Relaxed surfaces of CsNb5W4Si18N36 (P-6)

Miller indices refer to the conventional cell with roughly a = 8.8 Å, c = 13.0 Å. A slab's termination, or an adsorbate's site, needn't be the most stable one. Unless it was free, the lattice is the bulk crystal's, which may come from another functional.

A (0001) slab with O added as an adsorbate (2 Cs, 72 N, 10 Nb, 1 O, 36 Si and 8 W atoms), relaxed in RPBE with the first 73 atoms held:
129
Lattice="8.8701 0 0 0 15.3634 0 0 0 29.8502" pbc="T T F"
Cs 4.433 12.813 7.318
N 1.478 0.85 10.131
N 4.439 0.842 10.15
N 7.39 0.846 10.13
N 0.002 3.413 10.124
N 2.955 3.407 10.145
N 5.911 3.414 10.144
N 1.477 5.977 10.126
N 4.437 5.976 10.132
N 7.391 5.974 10.127
N 2.958 8.538 10.136
N 5.91 8.542 10.136
N 4.436 11.109 10.131
N 2.967 13.648 10.127
N 5.902 13.65 10.128
N 0.002 13.656 10.135
N 0.004 8.54 10.152
N 1.482 11.106 10.158
N 7.384 11.099 10.158
Si 1.476 4.269 10.645
Si 7.394 4.268 10.645
Si -0.001 6.825 10.65
Si 2.953 1.705 10.673
Si 5.92 1.71 10.672
Si 8.869 1.709 10.656
Si 4.432 4.271 10.664
Si 2.957 6.825 10.656
Si 5.914 6.827 10.657
Si 1.483 9.386 10.682
Si 4.434 9.38 10.675
Si 7.39 9.381 10.681
Si 2.951 11.946 10.709
Si 5.919 11.946 10.709
Si 8.867 11.955 10.691
Si 1.474 14.516 10.674
Si 4.435 14.517 10.705
Si 7.398 14.514 10.675
N 2.958 1.658 12.413
N 5.949 1.723 12.412
N 8.843 1.719 12.401
N 1.477 4.3 12.398
N 4.398 4.288 12.407
N 7.421 4.252 12.398
N 2.957 6.799 12.403
N 5.94 6.847 12.403
N 8.842 6.813 12.402
N 1.517 9.416 12.421
N 4.408 9.414 12.415
N 7.39 9.351 12.421
N 2.992 11.938 12.438
N 5.906 11.985 12.438
N 8.833 11.972 12.427
N 1.512 14.519 12.412
N 4.408 14.483 12.434
N 7.386 14.472 12.412
Nb 0 0 13.676
Nb 1.463 2.57 13.661
Nb 4.435 2.56 13.668
W 7.405 2.568 13.661
W 0 5.121 13.65
W 2.943 5.128 13.66
Nb 5.929 5.13 13.66
Nb 1.478 7.663 13.667
Nb 4.435 7.681 13.674
W 7.392 7.666 13.667
Nb 0 10.242 13.683
W 2.97 10.25 13.689
Nb 5.898 10.251 13.689
Nb 1.494 12.812 13.69
W 4.435 12.803 13.7
W 7.378 12.81 13.69
W 2.957 15.348 13.683
Nb 5.913 15.345 13.683
N 5.961 6.864 14.763
N 2.958 1.665 14.922
N 5.949 1.738 14.925
N 8.843 1.726 14.925
N 1.47 4.304 14.913
N 4.386 4.302 14.923
N 7.433 4.254 14.915
N 2.956 6.781 14.933
N 8.843 6.798 14.916
N 7.387 9.342 14.938
N 1.514 9.398 14.937
N 4.41 9.413 14.947
N 2.984 11.934 14.946
N 5.912 11.979 14.948
N 8.83 11.967 14.937
N 1.507 14.528 14.941
N 4.408 14.494 14.945
N 7.391 14.48 14.942
Si 2.955 1.71 16.673
Si 5.917 1.719 16.676
Si 8.867 1.713 16.68
Si 1.475 4.273 16.672
Si 4.438 4.309 16.688
Si 7.383 4.298 16.679
Si 2.982 6.816 16.699
Si 8.837 6.815 16.669
Si 7.362 9.348 16.698
Si 1.48 9.377 16.687
Si 4.449 9.359 16.712
Si 2.959 11.941 16.706
Si 5.91 11.942 16.71
Si 8.86 11.942 16.69
Si 1.477 14.51 16.696
Si 4.433 14.508 16.704
Si 7.39 14.509 16.697
N 1.474 0.859 17.196
N 4.438 0.86 17.186
N 7.39 0.857 17.198
N 2.952 3.417 17.169
N 5.912 3.431 17.177
N 8.867 3.421 17.19
N 1.466 5.977 17.191
N 2.954 8.522 17.206
N 8.867 8.517 17.195
N 1.473 11.089 17.195
N 4.433 11.088 17.209
N 7.387 11.079 17.19
N 0 13.654 17.206
N 2.954 13.652 17.212
N 5.911 13.656 17.214
N 4.415 5.968 17.275
N 7.411 5.96 17.254
N 5.903 8.536 17.261
Si 5.901 6.824 17.924
O 6.006 6.794 19.498
Cs 8.382 6.141 20.56

A (0001) slab with O added as an adsorbate (2 Cs, 72 N, 10 Nb, 1 O, 36 Si and 8 W atoms), relaxed in RPBE with the first 73 atoms held:
129
Lattice="8.8701 0 0 0 15.3634 0 0 0 29.8502" pbc="T T F"
Cs 4.433 12.813 7.318
N 1.478 0.85 10.131
N 4.439 0.842 10.15
N 7.39 0.846 10.13
N 0.002 3.413 10.124
N 2.955 3.407 10.145
N 5.911 3.414 10.144
N 1.477 5.977 10.126
N 4.437 5.976 10.132
N 7.391 5.974 10.127
N 2.958 8.538 10.136
N 5.91 8.542 10.136
N 4.436 11.109 10.131
N 2.967 13.648 10.127
N 5.902 13.65 10.128
N 0.002 13.656 10.135
N 0.004 8.54 10.152
N 1.482 11.106 10.158
N 7.384 11.099 10.158
Si 1.476 4.269 10.645
Si 7.394 4.268 10.645
Si -0.001 6.825 10.65
Si 2.953 1.705 10.673
Si 5.92 1.71 10.672
Si 8.869 1.709 10.656
Si 4.432 4.271 10.664
Si 2.957 6.825 10.656
Si 5.914 6.827 10.657
Si 1.483 9.386 10.682
Si 4.434 9.38 10.675
Si 7.39 9.381 10.681
Si 2.951 11.946 10.709
Si 5.919 11.946 10.709
Si 8.867 11.955 10.691
Si 1.474 14.516 10.674
Si 4.435 14.517 10.705
Si 7.398 14.514 10.675
N 2.958 1.658 12.413
N 5.949 1.723 12.412
N 8.843 1.719 12.401
N 1.477 4.3 12.398
N 4.398 4.288 12.407
N 7.421 4.252 12.398
N 2.957 6.799 12.403
N 5.94 6.847 12.403
N 8.842 6.813 12.402
N 1.517 9.416 12.421
N 4.408 9.414 12.415
N 7.39 9.351 12.421
N 2.992 11.938 12.438
N 5.906 11.985 12.438
N 8.833 11.972 12.427
N 1.512 14.519 12.412
N 4.408 14.483 12.434
N 7.386 14.472 12.412
Nb 0 0 13.676
Nb 1.463 2.57 13.661
Nb 4.435 2.56 13.668
W 7.405 2.568 13.661
W 0 5.121 13.65
W 2.943 5.128 13.66
Nb 5.929 5.13 13.66
Nb 1.478 7.663 13.667
Nb 4.435 7.681 13.674
W 7.392 7.666 13.667
Nb 0 10.242 13.683
W 2.97 10.25 13.689
Nb 5.898 10.251 13.689
Nb 1.494 12.812 13.69
W 4.435 12.803 13.7
W 7.378 12.81 13.69
W 2.957 15.348 13.683
Nb 5.913 15.345 13.683
N 4.337 4.292 14.75
N 2.941 1.665 14.928
N 5.961 1.741 14.927
N 8.845 1.728 14.925
N 7.419 4.246 14.911
N 1.468 4.291 14.919
N 2.961 6.8 14.933
N 5.934 6.843 14.931
N 8.844 6.799 14.923
N 7.395 9.336 14.928
N 1.518 9.407 14.93
N 4.408 9.402 14.942
N 2.987 11.934 14.949
N 5.911 11.982 14.949
N 8.827 11.968 14.939
N 1.508 14.525 14.939
N 4.41 14.498 14.947
N 7.392 14.481 14.941
Si 0.006 1.711 16.677
Si 2.969 1.737 16.69
Si 5.916 1.739 16.681
Si 1.511 4.263 16.687
Si 7.375 4.257 16.669
Si 0.002 6.812 16.684
Si 2.978 6.794 16.698
Si 5.893 6.796 16.697
Si 1.488 9.377 16.683
Si 4.435 9.377 16.699
Si 7.389 9.37 16.681
Si 2.961 11.947 16.708
Si 5.913 11.947 16.708
Si 8.868 11.947 16.69
Si 1.483 14.516 16.694
Si 4.437 14.516 16.705
Si 7.395 14.512 16.694
N 1.482 0.86 17.194
N 4.446 0.865 17.189
N 7.396 0.856 17.2
N 0.005 3.42 17.188
N 2.95 3.411 17.236
N 1.48 5.967 17.197
N 4.438 5.975 17.248
N 7.391 5.958 17.199
N 0.006 8.521 17.182
N 2.958 8.52 17.195
N 5.914 8.522 17.193
N 1.478 11.091 17.193
N 4.438 11.091 17.215
N 7.391 11.083 17.193
N 0.005 13.657 17.206
N 2.959 13.657 17.215
N 5.915 13.659 17.216
N 5.95 3.405 17.254
Si 4.434 4.265 17.907
O 4.51 4.22 19.483
Cs 6.875 3.534 20.554

A (0001) slab (2 Cs, 72 N, 10 Nb, 36 Si and 8 W atoms), relaxed in RPBE with the first 73 atoms held:
128
Lattice="8.8701 0 0 0 15.3634 0 0 0 29.8502" pbc="T T F"
Cs 4.433 12.813 7.318
N 1.478 0.85 10.131
N 4.439 0.842 10.15
N 7.39 0.846 10.13
N 0.002 3.413 10.124
N 2.955 3.407 10.145
N 5.911 3.414 10.144
N 1.477 5.977 10.126
N 4.437 5.976 10.132
N 7.391 5.974 10.127
N 2.958 8.538 10.136
N 5.91 8.542 10.136
N 4.436 11.109 10.131
N 2.967 13.648 10.127
N 5.902 13.65 10.128
N 0.002 13.656 10.135
N 0.004 8.54 10.152
N 1.482 11.106 10.158
N 7.384 11.099 10.158
Si 1.476 4.269 10.645
Si 7.394 4.268 10.645
Si -0.001 6.825 10.65
Si 2.953 1.705 10.673
Si 5.92 1.71 10.672
Si 8.869 1.709 10.656
Si 4.432 4.271 10.664
Si 2.957 6.825 10.656
Si 5.914 6.827 10.657
Si 1.483 9.386 10.682
Si 4.434 9.38 10.675
Si 7.39 9.381 10.681
Si 2.951 11.946 10.709
Si 5.919 11.946 10.709
Si 8.867 11.955 10.691
Si 1.474 14.516 10.674
Si 4.435 14.517 10.705
Si 7.398 14.514 10.675
N 2.958 1.658 12.413
N 5.949 1.723 12.412
N 8.843 1.719 12.401
N 1.477 4.3 12.398
N 4.398 4.288 12.407
N 7.421 4.252 12.398
N 2.957 6.799 12.403
N 5.94 6.847 12.403
N 8.842 6.813 12.402
N 1.517 9.416 12.421
N 4.408 9.414 12.415
N 7.39 9.351 12.421
N 2.992 11.938 12.438
N 5.906 11.985 12.438
N 8.833 11.972 12.427
N 1.512 14.519 12.412
N 4.408 14.483 12.434
N 7.386 14.472 12.412
Nb 0 0 13.676
Nb 1.463 2.57 13.661
Nb 4.435 2.56 13.668
W 7.405 2.568 13.661
W 0 5.121 13.65
W 2.943 5.128 13.66
Nb 5.929 5.13 13.66
Nb 1.478 7.663 13.667
Nb 4.435 7.681 13.674
W 7.392 7.666 13.667
Nb 0 10.242 13.683
W 2.97 10.25 13.689
Nb 5.898 10.251 13.689
Nb 1.494 12.812 13.69
W 4.435 12.803 13.7
W 7.378 12.81 13.69
W 2.957 15.348 13.683
Nb 5.913 15.345 13.683
N 2.954 1.671 14.929
N 5.953 1.735 14.928
N 8.843 1.733 14.936
N 1.472 4.304 14.912
N 4.397 4.291 14.923
N 7.427 4.257 14.912
N 2.951 6.791 14.938
N 5.946 6.837 14.938
N 8.842 6.802 14.917
N 7.393 9.341 14.937
N 1.515 9.404 14.937
N 4.407 9.401 14.95
N 8.832 11.97 14.943
N 1.505 14.53 14.947
N 4.407 14.495 14.948
N 7.392 14.483 14.947
N 2.986 11.935 14.952
N 5.912 11.982 14.952
Si 1.484 4.266 16.641
Si 7.386 4.266 16.641
Si 0 6.836 16.646
Si 2.955 1.7 16.668
Si 5.918 1.706 16.667
Si 8.869 1.699 16.675
Si 4.432 4.275 16.659
Si 2.962 6.833 16.676
Si 5.909 6.835 16.676
Si 1.485 9.392 16.678
Si 4.434 9.392 16.694
Si 7.388 9.387 16.677
Si 2.959 11.951 16.704
Si 5.911 11.952 16.704
Si 8.867 11.953 16.687
Si 1.478 14.509 16.693
Si 4.434 14.508 16.7
Si 7.392 14.508 16.693
N 1.475 0.861 17.213
N 4.439 0.86 17.197
N 7.392 0.858 17.213
N 0.001 3.429 17.219
N 2.949 3.418 17.192
N 5.917 3.425 17.192
N 1.467 5.969 17.223
N 4.437 5.975 17.215
N 7.402 5.967 17.222
N 0.004 8.525 17.199
N 2.955 8.529 17.22
N 5.913 8.532 17.219
N 1.476 11.096 17.205
N 4.436 11.095 17.226
N 7.39 11.089 17.205
N 0.002 13.659 17.217
N 2.956 13.657 17.223
N 5.912 13.66 17.223
Cs 0.002 5.1 20.026
